Relaxed structures from a DFT study of gaseous ZrO(OH); name: hydroxooxozirconium

They can include metastable forms and fragments. An ion may have rearranged or come apart. Learned potentials proposed many of the starting structures.

The neutral form of ZrO(OH) (1 H, 2 O and 1 Zr atoms, doublet), relaxed in ωB97X-D3(BJ):
4
pbc="F F F"
Zr -0.65 0.761 0.561
O 0.111 1.798 -0.598
O -0.035 -1.063 0.318
H 0.574 -1.496 -0.281

The cation of ZrO(OH) (1 H, 2 O and 1 Zr atoms, charge +1, singlet), relaxed in ωB97X-D3(BJ):
4
pbc="F F F"
Zr -0.66 0.752 0.547
O 0.112 1.771 -0.562
O -0.027 -1 0.278
H 0.575 -1.522 -0.263

The anion of ZrO(OH) (1 H, 2 O and 1 Zr atoms, charge -1, singlet), relaxed in ωB97X-D3(BJ):
4
pbc="F F F"
Zr -0.663 0.758 0.578
O 0.144 1.783 -0.604
O -0.058 -1.125 0.341
H 0.577 -1.416 -0.314
